Relaxed structures from a DFT study of N on O's site next to a vacancy of Zn in ZnO (P63mc)

They can include metastable forms and reference structures, such as a clean host or a free molecule. Learned potentials proposed many of the starting structures, and made any amorphous part.

A periodic cell (NO149Zn149, charge -2, net moment 1 μB), relaxed in DD-r2SCAN (23.1% exact exchange):
299
Lattice="16.1289 0 0 -8.0644 13.968 0 0 0 15.5288" pbc="T T T"
Zn -0.021 1.81 0.012
Zn 3.245 1.81 0.012
Zn 6.471 1.868 0.004
Zn 9.677 1.87 0.005
Zn 12.882 1.868 0.004
Zn -1.62 4.652 0
Zn 4.845 4.652 0
Zn 8.069 4.661 0.005
Zn 11.284 4.661 0.005
Zn -3.228 7.445 -0.001
Zn 6.453 7.445 -0.001
Zn 0.006 13.041 0
Zn 3.218 13.041 0
O -0.042 1.889 1.997
O 3.266 1.889 1.997
O 6.47 1.871 1.979
O 9.677 1.87 1.978
O 12.884 1.871 1.979
O -1.627 4.668 1.975
O 1.612 4.659 1.966
O 4.851 4.668 1.975
O 8.069 4.659 1.978
O 11.285 4.659 1.978
O -3.226 7.442 1.974
O 0 7.448 1.97
O 3.224 7.448 1.97
O 6.451 7.442 1.974
O 9.677 7.446 1.972
O -4.831 10.225 1.961
O -1.606 10.238 1.962
O 1.612 10.241 1.97
O 4.831 10.238 1.962
O 8.055 10.225 1.961
O -3.193 13.044 1.964
O 0.013 13.041 1.975
O 3.212 13.041 1.975
O 6.417 13.044 1.964
O -6.452 13.055 2.336
Zn 1.612 0.956 2.524
Zn -4.839 12.115 2.513
Zn 8.063 12.115 2.513
Zn 4.849 0.924 2.583
Zn 8.068 0.929 2.591
Zn 11.285 0.929 2.591
Zn 14.505 0.924 2.583
Zn -0.007 3.737 2.58
Zn 3.231 3.737 2.58
Zn 6.453 3.728 2.589
Zn 9.677 3.728 2.595
Zn 12.9 3.728 2.589
Zn -1.614 6.524 2.588
Zn 1.612 6.515 2.579
Zn 4.838 6.524 2.588
Zn 8.066 6.525 2.587
Zn 11.288 6.525 2.587
Zn -3.226 9.315 2.569
Zn -0.002 9.31 2.579
Zn 3.226 9.31 2.579
Zn 6.451 9.315 2.569
Zn 9.677 9.328 2.566
Zn -1.607 12.102 2.571
Zn 1.612 12.1 2.589
Zn 4.832 12.102 2.571
O -3.213 9.298 4.547
O 6.438 9.298 4.547
O 9.677 9.3 4.546
O -1.591 12.1 4.549
O 4.815 12.1 4.549
O 4.858 0.937 4.56
O 8.072 0.932 4.564
O 11.281 0.932 4.564
O 14.496 0.937 4.56
O 1.612 0.998 4.562
O 6.458 3.731 4.563
O 9.677 3.726 4.568
O 12.896 3.731 4.563
O -0.01 3.751 4.557
O 3.234 3.751 4.557
O -1.612 6.523 4.562
O 1.612 6.525 4.555
O 4.837 6.523 4.562
O 8.063 6.515 4.561
O 11.29 6.515 4.561
O 0.004 9.308 4.555
O 3.221 9.308 4.555
O -4.787 12.078 4.552
O 1.612 12.101 4.563
O 8.012 12.078 4.552
Zn -6.452 13.041 4.961
Zn -0.009 1.873 5.145
Zn 3.233 1.873 5.145
Zn -4.835 10.24 5.144
Zn 8.06 10.24 5.144
Zn -3.216 13.033 5.147
Zn 6.441 13.033 5.147
Zn 6.459 1.867 5.173
Zn 9.677 1.865 5.185
Zn 12.895 1.867 5.173
Zn -1.62 4.662 5.177
Zn 1.612 4.658 5.165
Zn 4.844 4.662 5.177
Zn 8.066 4.659 5.183
Zn 11.288 4.659 5.183
Zn -3.227 7.45 5.174
Zn 0.001 7.45 5.176
Zn 3.224 7.45 5.176
Zn 6.451 7.45 5.174
Zn 9.677 7.452 5.169
Zn -1.614 10.243 5.162
Zn 1.612 10.24 5.175
Zn 4.838 10.243 5.162
Zn 0.003 13.037 5.175
Zn 3.221 13.037 5.175
O -6.452 13.035 7.021
O -0.014 1.874 7.123
O 3.239 1.874 7.123
O 6.464 1.87 7.143
O 12.89 1.87 7.143
O -1.619 4.661 7.148
O 1.612 4.663 7.138
O 4.844 4.661 7.148
O -3.225 7.446 7.146
O 0.001 7.449 7.149
O 3.224 7.449 7.149
O 6.449 7.446 7.146
O 9.677 7.44 7.14
O -4.835 10.227 7.121
O -1.608 10.239 7.136
O 1.612 10.24 7.149
O 4.832 10.239 7.136
O 8.06 10.227 7.121
O -3.209 13.039 7.123
O 0.005 13.037 7.147
O 3.22 13.037 7.147
O 6.434 13.039 7.123
O 9.677 1.864 7.155
O 8.065 4.657 7.154
O 11.288 4.657 7.154
Zn 1.612 0.911 7.667
Zn 4.84 0.93 7.734
Zn 14.513 0.93 7.734
Zn 9.677 9.314 7.739
Zn -4.856 12.115 7.673
Zn 8.08 12.115 7.673
Zn 8.063 0.929 7.769
Zn 11.29 0.929 7.769
Zn 0.001 3.724 7.75
Zn 3.223 3.724 7.75
Zn 6.45 3.725 7.77
Zn 9.677 3.726 7.773
Zn 12.903 3.725 7.77
Zn -1.613 6.519 7.771
Zn 1.612 6.516 7.771
Zn 4.838 6.519 7.771
Zn 8.063 6.522 7.767
Zn 11.29 6.522 7.767
Zn -3.227 9.316 7.753
Zn -0.002 9.312 7.768
Zn 3.227 9.312 7.768
Zn 6.451 9.316 7.753
Zn -1.615 12.103 7.755
Zn 1.612 12.103 7.769
Zn 4.84 12.103 7.755
O 1.612 0.926 9.644
O -4.834 12.102 9.649
O 8.059 12.102 9.649
O 4.846 0.93 9.698
O 8.065 0.93 9.738
O 11.289 0.93 9.738
O 14.507 0.93 9.698
O 0.001 3.73 9.716
O 3.223 3.73 9.716
O 6.451 3.724 9.738
O 9.677 3.725 9.742
O 12.903 3.724 9.738
O -1.614 6.516 9.74
O 1.612 6.514 9.74
O 4.838 6.516 9.74
O 8.063 6.519 9.736
O 11.29 6.519 9.736
O -3.221 9.309 9.719
O -0.001 9.309 9.738
O 3.225 9.309 9.738
O 6.445 9.309 9.719
O 9.677 9.308 9.704
O -1.609 12.1 9.721
O 1.612 12.103 9.738
O 4.834 12.1 9.721
Zn 0.01 1.847 10.305
Zn 3.214 1.847 10.305
Zn -4.843 10.259 10.32
Zn 8.067 10.259 10.32
Zn -6.452 13.03 10.271
Zn -3.243 13.032 10.32
Zn 6.467 13.032 10.32
Zn 6.44 1.855 10.354
Zn 9.677 1.859 10.359
Zn 12.913 1.855 10.354
Zn -1.605 4.648 10.359
Zn 1.612 4.643 10.361
Zn 4.83 4.648 10.359
Zn 8.061 4.658 10.359
Zn 11.293 4.658 10.359
Zn 0 7.447 10.361
Zn 3.225 7.447 10.361
Zn -3.227 7.457 10.358
Zn 6.451 7.457 10.358
Zn 9.677 7.462 10.352
Zn -1.619 10.245 10.358
Zn 1.612 10.241 10.36
Zn 4.844 10.245 10.358
Zn -0.008 13.032 10.357
Zn 3.232 13.032 10.357
O -6.452 13.011 12.212
O -0.009 1.852 12.251
O 3.233 1.852 12.251
O 6.452 1.862 12.319
O 9.677 1.862 12.326
O 12.901 1.862 12.319
O -1.607 4.649 12.325
O 1.612 4.64 12.327
O 4.831 4.649 12.325
O 8.062 4.657 12.327
O 11.291 4.657 12.327
O 0.003 7.445 12.329
O 3.221 7.445 12.329
O 9.677 7.448 12.318
O -3.223 7.451 12.323
O 6.448 7.451 12.323
O -4.843 10.236 12.272
O -1.616 10.243 12.323
O 1.612 10.238 12.327
O 4.841 10.243 12.323
O 8.068 10.236 12.272
O -3.225 13.045 12.273
O -0.003 13.032 12.322
O 3.227 13.032 12.322
O 6.449 13.045 12.273
Zn 1.612 0.855 12.939
Zn 4.815 0.923 12.934
Zn 8.057 0.926 12.941
Zn 11.296 0.926 12.941
Zn 14.538 0.923 12.934
Zn 0.005 3.675 12.949
Zn 3.22 3.675 12.949
Zn 6.445 3.719 12.943
Zn 9.677 3.725 12.942
Zn 12.908 3.719 12.943
Zn -1.614 6.512 12.944
Zn 1.612 6.498 12.949
Zn 4.839 6.512 12.944
Zn 8.063 6.526 12.942
Zn 11.29 6.526 12.942
Zn -3.25 9.331 12.948
Zn -0.009 9.313 12.947
Zn 3.233 9.313 12.947
Zn 6.474 9.331 12.948
Zn 9.677 9.333 12.927
Zn -1.644 12.116 12.947
Zn 1.612 12.105 12.944
Zn 4.869 12.116 12.947
Zn -4.87 12.122 12.961
Zn 8.094 12.122 12.961
N 1.612 1.163 14.818
O -4.661 12.015 14.827
O 7.886 12.015 14.827
O 4.896 0.943 14.9
O 8.081 0.936 14.911
O 11.272 0.936 14.911
O 14.457 0.943 14.9
O -0.029 3.732 14.913
O 3.254 3.732 14.913
O 6.467 3.732 14.913
O 9.677 3.728 14.913
O 12.887 3.732 14.913
O -1.615 6.514 14.912
O 1.612 6.501 14.918
O 4.839 6.514 14.912
O 8.068 6.513 14.912
O 11.286 6.513 14.912
O -3.217 9.279 14.909
O 0 9.305 14.916
O 3.225 9.305 14.916
O 6.442 9.279 14.909
O 9.677 9.292 14.894
O -1.572 12.108 14.907
O 1.612 12.101 14.911
O 4.796 12.108 14.907
Zn 1.612 4.611 15.513
Zn 0 7.441 15.523
Zn 3.225 7.441 15.523
Zn 9.677 7.459 15.526
Zn 1.612 10.241 15.523
Zn -4.858 10.281 15.506
Zn -1.634 10.252 15.508
Zn 4.859 10.252 15.508
Zn 8.083 10.281 15.506
Zn -3.248 13.039 15.508
Zn 6.473 13.039 15.508

A periodic cell (NO149Zn149, charge +1, net moment 2 μB), relaxed in r2SCAN:
299
Lattice="16.1778 0 0 -8.0889 14.0103 0 0 0 15.6339" pbc="T T T"
Zn 3.23 1.869 -0.002
Zn 6.457 1.873 0.008
Zn 1.616 4.666 -0.001
Zn 4.85 4.666 0
Zn -3.237 7.471 -0.001
Zn 0.001 7.461 0.02
Zn 3.234 7.456 0.019
Zn 6.473 7.461 0.01
Zn -4.856 10.277 0.003
Zn -1.627 10.271 0.031
Zn 4.865 10.266 0.034
Zn 8.095 10.276 0.005
Zn -6.471 13.081 -0.001
Zn -3.252 13.085 0.018
Zn -0.007 13.078 0.042
Zn 6.48 13.082 0.007
Zn 1.613 10.277 0.053
O 0.009 1.874 1.968
O 3.234 1.868 1.975
O 6.459 1.872 1.982
O 9.693 1.883 1.969
O 12.958 1.883 1.957
O -1.611 4.677 1.967
O 1.619 4.67 1.976
O 4.85 4.668 1.976
O 8.083 4.673 1.969
O 11.325 4.678 1.959
O -3.234 7.474 1.976
O 0.002 7.469 1.994
O 3.234 7.46 1.993
O 6.472 7.465 1.984
O 9.708 7.473 1.972
O -4.852 10.277 1.98
O -1.622 10.273 2.003
O 1.616 10.272 2.035
O 4.86 10.259 2.01
O 8.095 10.274 1.981
O -6.467 13.079 1.976
O -3.243 13.08 1.992
O -0.006 13.076 2.025
O 3.229 13.071 1.962
O 6.485 13.082 1.987
Zn 11.329 0.949 2.529
Zn 1.617 0.936 2.603
Zn 4.846 0.939 2.614
Zn 14.565 0.947 2.585
Zn 8.085 0.954 2.594
Zn -0.002 3.738 2.598
Zn 3.233 3.734 2.602
Zn 6.472 3.741 2.602
Zn 9.71 3.75 2.588
Zn 12.943 3.747 2.584
Zn -1.623 6.535 2.608
Zn 1.615 6.528 2.616
Zn 4.859 6.529 2.608
Zn 8.097 6.535 2.601
Zn 11.325 6.537 2.599
Zn -3.246 9.334 2.612
Zn -0.012 9.33 2.619
Zn 3.242 9.324 2.608
Zn 6.489 9.33 2.607
Zn 9.712 9.336 2.604
Zn -4.859 12.141 2.612
Zn -1.634 12.141 2.615
Zn 4.858 12.148 2.564
Zn 8.098 12.141 2.601
Zn 1.625 12.153 2.618
O 11.329 0.97 4.516
O 1.617 0.935 4.583
O 4.851 0.935 4.593
O 14.566 0.943 4.564
O 8.082 0.952 4.577
O -0.001 3.739 4.577
O 3.234 3.734 4.582
O 6.473 3.741 4.581
O 9.711 3.751 4.563
O 12.943 3.753 4.559
O -1.62 6.539 4.586
O 1.616 6.534 4.595
O 4.859 6.532 4.587
O 8.097 6.535 4.578
O 11.327 6.539 4.576
O -3.238 9.338 4.59
O -0.011 9.331 4.605
O 3.244 9.321 4.596
O 6.49 9.329 4.587
O 9.713 9.337 4.582
O -4.856 12.14 4.591
O -1.635 12.138 4.601
O 1.616 12.144 4.648
O 4.878 12.134 4.566
O 8.103 12.136 4.581
Zn 3.283 13.133 5.087
Zn 0 1.874 5.204
Zn 3.23 1.87 5.212
Zn 6.463 1.881 5.21
Zn 9.717 1.886 5.177
Zn 12.946 1.888 5.176
Zn -1.621 4.667 5.205
Zn 1.615 4.661 5.21
Zn 4.853 4.662 5.205
Zn 8.097 4.668 5.204
Zn 11.327 4.671 5.205
Zn 3.241 7.446 5.212
Zn -3.24 7.467 5.21
Zn -0.006 7.454 5.218
Zn 6.482 7.458 5.204
Zn 9.712 7.468 5.205
Zn 1.62 10.23 5.162
Zn -4.855 10.271 5.212
Zn -1.631 10.268 5.216
Zn 4.871 10.259 5.165
Zn 8.103 10.272 5.206
Zn -6.469 13.082 5.211
Zn -3.253 13.083 5.218
Zn -0.044 13.11 5.159
Zn 6.499 13.094 5.167
O 9.703 1.867 7.143
O 12.953 1.876 7.14
O 3.278 13.116 7.098
O 0.001 1.869 7.183
O 3.233 1.864 7.192
O 6.466 1.866 7.19
O -1.618 4.671 7.181
O 1.617 4.667 7.19
O 4.85 4.662 7.184
O 8.096 4.663 7.18
O 11.326 4.665 7.181
O -3.235 7.475 7.188
O 0.004 7.478 7.201
O 3.238 7.461 7.195
O 6.477 7.462 7.184
O 9.712 7.472 7.183
O -4.849 10.273 7.192
O -1.612 10.278 7.201
O 1.634 10.275 7.203
O 4.862 10.262 7.166
O 8.095 10.278 7.188
O -6.475 13.078 7.192
O -3.237 13.077 7.202
O -0.004 13.086 7.197
O 6.488 13.089 7.166
Zn 1.656 12.175 7.335
Zn 4.877 12.144 7.623
Zn 1.611 0.938 7.814
Zn 4.85 0.94 7.817
Zn 8.104 0.969 7.797
Zn 11.333 0.963 7.844
Zn 14.548 0.957 7.8
Zn -0.007 3.736 7.809
Zn 3.233 3.732 7.813
Zn 6.478 3.743 7.801
Zn 9.716 3.72 7.82
Zn 12.94 3.724 7.818
Zn -1.625 6.53 7.806
Zn 1.616 6.526 7.813
Zn 4.866 6.523 7.804
Zn 8.103 6.526 7.806
Zn 11.326 6.527 7.811
Zn -3.238 9.334 7.817
Zn -0.005 9.338 7.804
Zn 3.259 9.319 7.791
Zn 6.492 9.324 7.792
Zn 9.712 9.333 7.811
Zn -4.863 12.139 7.808
Zn -1.629 12.141 7.806
Zn 8.093 12.142 7.811
O 11.316 1.087 9.726
N 4.695 12.076 9.748
O 1.603 0.927 9.793
O 4.855 0.928 9.801
O 14.545 0.932 9.779
O 8.077 0.966 9.781
O -0.002 3.736 9.788
O 3.231 3.732 9.793
O 6.467 3.758 9.781
O 9.687 3.755 9.789
O 12.96 3.76 9.788
O -1.623 6.549 9.785
O 1.61 6.54 9.798
O 4.874 6.526 9.785
O 8.1 6.542 9.782
O 11.326 6.542 9.788
O -3.225 9.349 9.798
O 3.266 9.288 9.782
O 6.491 9.322 9.776
O 9.704 9.344 9.79
O 0.013 9.364 9.794
O -4.892 12.134 9.789
O -1.627 12.139 9.795
O 8.015 12.145 9.794
O 3.511 12.335 10.014
Zn -0.016 1.872 10.416
Zn 3.22 1.862 10.419
Zn 6.442 1.925 10.423
Zn 9.752 1.862 10.434
Zn 12.895 1.86 10.421
Zn -1.62 4.673 10.42
Zn 1.61 4.657 10.422
Zn 4.847 4.659 10.425
Zn 8.094 4.678 10.422
Zn 11.324 4.656 10.402
Zn -0.025 7.441 10.425
Zn 3.258 7.383 10.434
Zn 6.497 7.444 10.425
Zn -3.246 7.47 10.42
Zn 9.714 7.47 10.418
Zn -4.856 10.265 10.424
Zn 8.099 10.275 10.427
Zn -6.516 13.071 10.415
Zn -3.307 13.073 10.422
Zn 4.895 10.103 10.501
Zn -1.626 10.269 10.452
Zn 6.452 13.131 10.455
Zn 1.658 9.897 10.578
Zn -0.347 13.305 10.578
O -0.007 1.863 12.391
O 3.233 1.864 12.394
O 6.474 1.858 12.396
O 9.69 1.882 12.411
O 12.95 1.887 12.401
O -1.606 4.687 12.396
O 1.618 4.675 12.397
O 4.848 4.67 12.399
O 8.076 4.677 12.398
O 11.324 4.68 12.385
O -3.231 7.48 12.396
O 0.007 7.494 12.396
O 3.233 7.487 12.403
O 6.466 7.475 12.397
O 9.705 7.478 12.395
O -4.852 10.278 12.398
O -1.615 10.277 12.418
O 1.614 10.266 12.433
O 4.861 10.257 12.425
O 8.087 10.273 12.398
O -6.482 13.072 12.389
O -3.234 13.07 12.393
O -0.023 13.071 12.428
O 6.458 13.063 12.396
O 3.232 13.073 12.68
Zn 1.61 0.932 13.022
Zn 4.848 0.934 13.029
Zn 11.327 0.926 12.997
Zn 14.544 0.937 13.028
Zn -0.004 3.732 13.022
Zn 3.23 3.731 13.028
Zn 6.47 3.736 13.029
Zn 9.709 3.75 13.016
Zn 12.944 3.749 13.013
Zn -1.617 6.544 13.03
Zn 1.614 6.536 13.035
Zn 4.856 6.534 13.036
Zn 8.092 6.54 13.028
Zn 11.325 6.54 13.018
Zn -3.246 9.337 13.039
Zn 9.71 9.34 13.03
Zn -4.866 12.145 13.03
Zn 8.082 12.14 13.035
Zn 1.633 12.163 13.049
Zn 8.103 0.963 13.076
Zn -0.026 9.336 13.091
Zn 3.254 9.335 13.104
Zn 6.494 9.329 13.062
Zn -1.649 12.127 13.09
Zn 4.831 12.148 13.06
O 1.619 0.933 14.997
O 4.848 0.933 15.003
O 8.077 0.93 15.035
O 14.568 0.932 15.001
O 11.322 0.967 15.029
O 0.003 3.738 14.998
O 3.234 3.735 15.002
O 6.466 3.735 15.002
O 9.7 3.752 14.995
O 12.949 3.754 14.991
O -1.613 6.548 15.003
O 1.617 6.539 15.007
O 4.851 6.538 15.008
O 8.088 6.543 15.002
O 11.326 6.548 14.995
O -3.235 9.345 15.012
O -0.002 9.338 15.047
O 6.476 9.331 15.025
O 9.708 9.343 15.004
O -4.855 12.144 15.003
O -1.629 12.143 15.045
O 8.094 12.141 15.005
O 3.231 9.337 15.055
O 1.577 12.121 15.052
O 4.879 12.119 15.06
Zn 0.003 1.871 15.625
Zn 9.708 1.886 15.622
Zn 12.947 1.882 15.608
Zn -1.614 4.675 15.624
Zn 8.085 4.673 15.626
Zn 11.325 4.675 15.615
Zn 9.708 7.473 15.629
Zn 3.229 13.084 15.562

A periodic cell (NO149Zn149, charge -2, net moment 1 μB), relaxed in r2SCAN:
299
Lattice="16.1778 0 0 -8.0889 14.0103 0 0 0 15.6339" pbc="T T T"
Zn -0.009 1.807 0.011
Zn 3.243 1.807 0.011
Zn 6.49 1.874 0.008
Zn 9.706 1.876 0.009
Zn 12.922 1.874 0.008
Zn -1.624 4.665 0.003
Zn 4.859 4.665 0.003
Zn 8.093 4.676 0.008
Zn 11.319 4.676 0.008
Zn -3.238 7.469 0.002
Zn 6.472 7.469 0.002
Zn 9.706 7.483 0
Zn 0.005 13.08 0.003
Zn 3.229 13.08 0.003
O -0.041 1.895 2.003
O 3.275 1.895 2.003
O 6.489 1.877 1.989
O 9.706 1.876 1.988
O 12.923 1.877 1.989
O -1.632 4.682 1.985
O 1.617 4.674 1.975
O 4.866 4.682 1.985
O 8.093 4.674 1.988
O 11.319 4.674 1.988
O -3.236 7.466 1.984
O 0 7.471 1.979
O 3.234 7.47 1.98
O 6.47 7.466 1.984
O 9.706 7.47 1.982
O -4.846 10.258 1.969
O -1.611 10.27 1.971
O 1.617 10.272 1.98
O 4.845 10.27 1.971
O 8.08 10.258 1.969
O -3.204 13.083 1.972
O 0.012 13.081 1.985
O 3.222 13.08 1.985
O 6.438 13.083 1.972
O -6.472 13.096 2.292
Zn 1.617 0.954 2.537
Zn -4.859 12.156 2.527
Zn 8.093 12.156 2.527
Zn 4.862 0.927 2.601
Zn 8.093 0.932 2.612
Zn 11.319 0.932 2.612
Zn 14.55 0.926 2.601
Zn -0.006 3.748 2.599
Zn 3.24 3.748 2.599
Zn 6.472 3.74 2.61
Zn 9.706 3.74 2.616
Zn 12.94 3.74 2.61
Zn -1.619 6.544 2.609
Zn 1.617 6.535 2.599
Zn 4.853 6.544 2.609
Zn 8.09 6.545 2.608
Zn 11.322 6.545 2.607
Zn -3.237 9.345 2.589
Zn -0.002 9.339 2.6
Zn 3.236 9.339 2.6
Zn 6.471 9.345 2.589
Zn 9.706 9.358 2.586
Zn -1.613 12.139 2.591
Zn 1.617 12.136 2.609
Zn 4.847 12.139 2.591
O 4.871 0.94 4.586
O 8.096 0.935 4.592
O 11.316 0.935 4.592
O 14.541 0.94 4.586
O 1.617 0.994 4.583
O 6.477 3.743 4.591
O 9.706 3.738 4.596
O 12.935 3.743 4.591
O -0.009 3.76 4.583
O 3.243 3.76 4.583
O -1.617 6.543 4.589
O 1.617 6.544 4.582
O 4.851 6.543 4.589
O 8.088 6.536 4.589
O 11.324 6.536 4.589
O -3.224 9.328 4.574
O 0.004 9.337 4.583
O 3.231 9.337 4.583
O 6.459 9.328 4.574
O 9.706 9.33 4.572
O -4.809 12.119 4.572
O -1.598 12.137 4.576
O 1.617 12.137 4.59
O 4.832 12.137 4.576
O 8.043 12.119 4.572
Zn -6.472 13.081 5.021
Zn -0.007 1.877 5.181
Zn 3.241 1.877 5.181
Zn 6.477 1.872 5.211
Zn 9.706 1.871 5.223
Zn 12.935 1.872 5.211
Zn -1.624 4.676 5.215
Zn 1.617 4.671 5.204
Zn 4.858 4.676 5.215
Zn 8.09 4.674 5.221
Zn 11.322 4.674 5.221
Zn -3.236 7.473 5.212
Zn 0.001 7.472 5.214
Zn 3.233 7.472 5.214
Zn 6.471 7.473 5.212
Zn 9.706 7.476 5.207
Zn -4.851 10.274 5.18
Zn -1.619 10.274 5.2
Zn 1.617 10.271 5.213
Zn 4.853 10.274 5.2
Zn 8.085 10.274 5.18
Zn -3.229 13.072 5.183
Zn 0.002 13.076 5.213
Zn 3.232 13.076 5.213
Zn 6.463 13.072 5.183
O -6.472 13.074 7.074
O -0.013 1.879 7.166
O 3.247 1.879 7.166
O 6.482 1.875 7.188
O 9.706 1.87 7.201
O 12.93 1.875 7.188
O -1.624 4.675 7.193
O 1.617 4.676 7.183
O 4.858 4.675 7.193
O 8.09 4.671 7.2
O 11.322 4.671 7.2
O -3.234 7.468 7.191
O 0.001 7.471 7.195
O 3.234 7.471 7.195
O 6.469 7.468 7.191
O 9.706 7.464 7.186
O -4.85 10.259 7.164
O -1.613 10.27 7.181
O 1.617 10.271 7.194
O 4.847 10.27 7.181
O 8.084 10.259 7.164
O -3.22 13.078 7.167
O 0.004 13.076 7.192
O 3.23 13.076 7.192
O 6.455 13.078 7.167
Zn 1.617 0.916 7.728
Zn -4.869 12.151 7.734
Zn 8.103 12.151 7.734
Zn 4.854 0.932 7.79
Zn 8.087 0.931 7.825
Zn 11.325 0.931 7.825
Zn 14.558 0.932 7.79
Zn 0.001 3.735 7.807
Zn 3.233 3.735 7.807
Zn 6.469 3.736 7.826
Zn 9.706 3.737 7.829
Zn 12.943 3.736 7.826
Zn -1.618 6.539 7.827
Zn 1.617 6.535 7.827
Zn 4.852 6.539 7.827
Zn 8.088 6.542 7.823
Zn 11.324 6.542 7.823
Zn -3.237 9.344 7.808
Zn -0.003 9.34 7.824
Zn 3.237 9.34 7.824
Zn 6.471 9.344 7.808
Zn 9.706 9.343 7.794
Zn -1.621 12.14 7.81
Zn 1.617 12.14 7.825
Zn 4.855 12.14 7.81
O 1.617 0.93 9.709
O -4.848 12.138 9.715
O 8.082 12.138 9.715
O 4.86 0.933 9.761
O 8.089 0.932 9.801
O 11.323 0.932 9.801
O 14.552 0.933 9.761
O 0.001 3.74 9.78
O 3.233 3.74 9.78
O 6.47 3.735 9.802
O 9.706 3.736 9.806
O 12.942 3.735 9.802
O -1.618 6.535 9.803
O 1.617 6.533 9.804
O 4.853 6.535 9.803
O 8.088 6.538 9.799
O 11.324 6.538 9.799
O -3.231 9.337 9.782
O -0.001 9.337 9.801
O 3.235 9.337 9.801
O 6.465 9.337 9.782
O 9.706 9.337 9.767
O -1.615 12.136 9.784
O 1.617 12.14 9.801
O 4.849 12.136 9.784
Zn -6.472 13.07 10.343
Zn 0.011 1.852 10.382
Zn 3.224 1.852 10.382
Zn 6.459 1.86 10.428
Zn 9.706 1.864 10.432
Zn 12.953 1.86 10.428
Zn -1.61 4.662 10.433
Zn 1.617 4.657 10.436
Zn 4.844 4.662 10.433
Zn 8.085 4.672 10.432
Zn 11.327 4.672 10.433
Zn -3.236 7.479 10.431
Zn 0 7.469 10.435
Zn 3.235 7.469 10.435
Zn 6.471 7.479 10.431
Zn 9.706 7.484 10.426
Zn -4.857 10.289 10.395
Zn -1.624 10.276 10.431
Zn 1.617 10.272 10.433
Zn 4.858 10.276 10.431
Zn 8.092 10.289 10.395
Zn -3.252 13.072 10.396
Zn -0.008 13.071 10.431
Zn 3.242 13.072 10.431
Zn 6.486 13.072 10.396
O -0.004 1.852 12.336
O 3.238 1.852 12.336
O -6.472 13.05 12.292
O 6.47 1.867 12.4
O 9.706 1.867 12.407
O 12.942 1.867 12.4
O -1.61 4.661 12.407
O 1.617 4.652 12.409
O 4.844 4.661 12.407
O 8.087 4.671 12.407
O 11.326 4.671 12.408
O -3.233 7.474 12.404
O 0.003 7.467 12.41
O 3.231 7.468 12.41
O 6.467 7.474 12.404
O 9.706 7.471 12.399
O -4.858 10.268 12.355
O -1.622 10.274 12.403
O 1.617 10.269 12.408
O 4.856 10.274 12.403
O 8.092 10.268 12.355
O -3.236 13.084 12.355
O -0.003 13.071 12.403
O 3.237 13.071 12.403
O 6.47 13.084 12.355
Zn 1.617 0.847 13.045
Zn 4.829 0.925 13.027
Zn 8.082 0.929 13.032
Zn 11.33 0.929 13.032
Zn 14.583 0.925 13.027
Zn 0.006 3.683 13.041
Zn 3.229 3.683 13.041
Zn 6.464 3.73 13.034
Zn 9.706 3.736 13.033
Zn 12.948 3.73 13.034
Zn -1.619 6.53 13.034
Zn 1.617 6.517 13.039
Zn 4.853 6.53 13.034
Zn 8.088 6.546 13.033
Zn 11.324 6.545 13.033
Zn -0.009 9.341 13.038
Zn 3.243 9.341 13.038
Zn -3.26 9.359 13.04
Zn 6.494 9.359 13.04
Zn 9.706 9.361 13.019
Zn 1.617 12.142 13.034
Zn -1.65 12.153 13.039
Zn 4.884 12.153 13.039
Zn -4.886 12.159 13.053
Zn 8.12 12.159 13.053
N 1.617 1.159 14.917
O -4.693 12.063 14.928
O 7.927 12.063 14.928
O 4.909 0.948 15
O 8.105 0.938 15.008
O 11.307 0.938 15.008
O 14.503 0.948 15
O -0.029 3.739 15.013
O 3.263 3.739 15.013
O 6.486 3.743 15.011
O 9.706 3.74 15.011
O 12.926 3.743 15.011
O -1.62 6.533 15.01
O 1.617 6.52 15.016
O 4.854 6.533 15.01
O 8.092 6.534 15.009
O 11.32 6.534 15.009
O -3.23 9.311 15.007
O -0.001 9.333 15.014
O 3.236 9.333 15.014
O 6.464 9.311 15.007
O 9.706 9.323 14.993
O -1.581 12.146 15.006
O 1.617 12.138 15.009
O 4.815 12.146 15.006
Zn 1.617 4.624 15.62
Zn 0 7.463 15.63
Zn 3.234 7.463 15.63
Zn -4.875 10.319 15.613
Zn -1.64 10.284 15.616
Zn 1.617 10.271 15.631
Zn 4.874 10.284 15.616
Zn 8.11 10.319 15.613
Zn -3.265 13.079 15.615
Zn 6.5 13.079 15.615
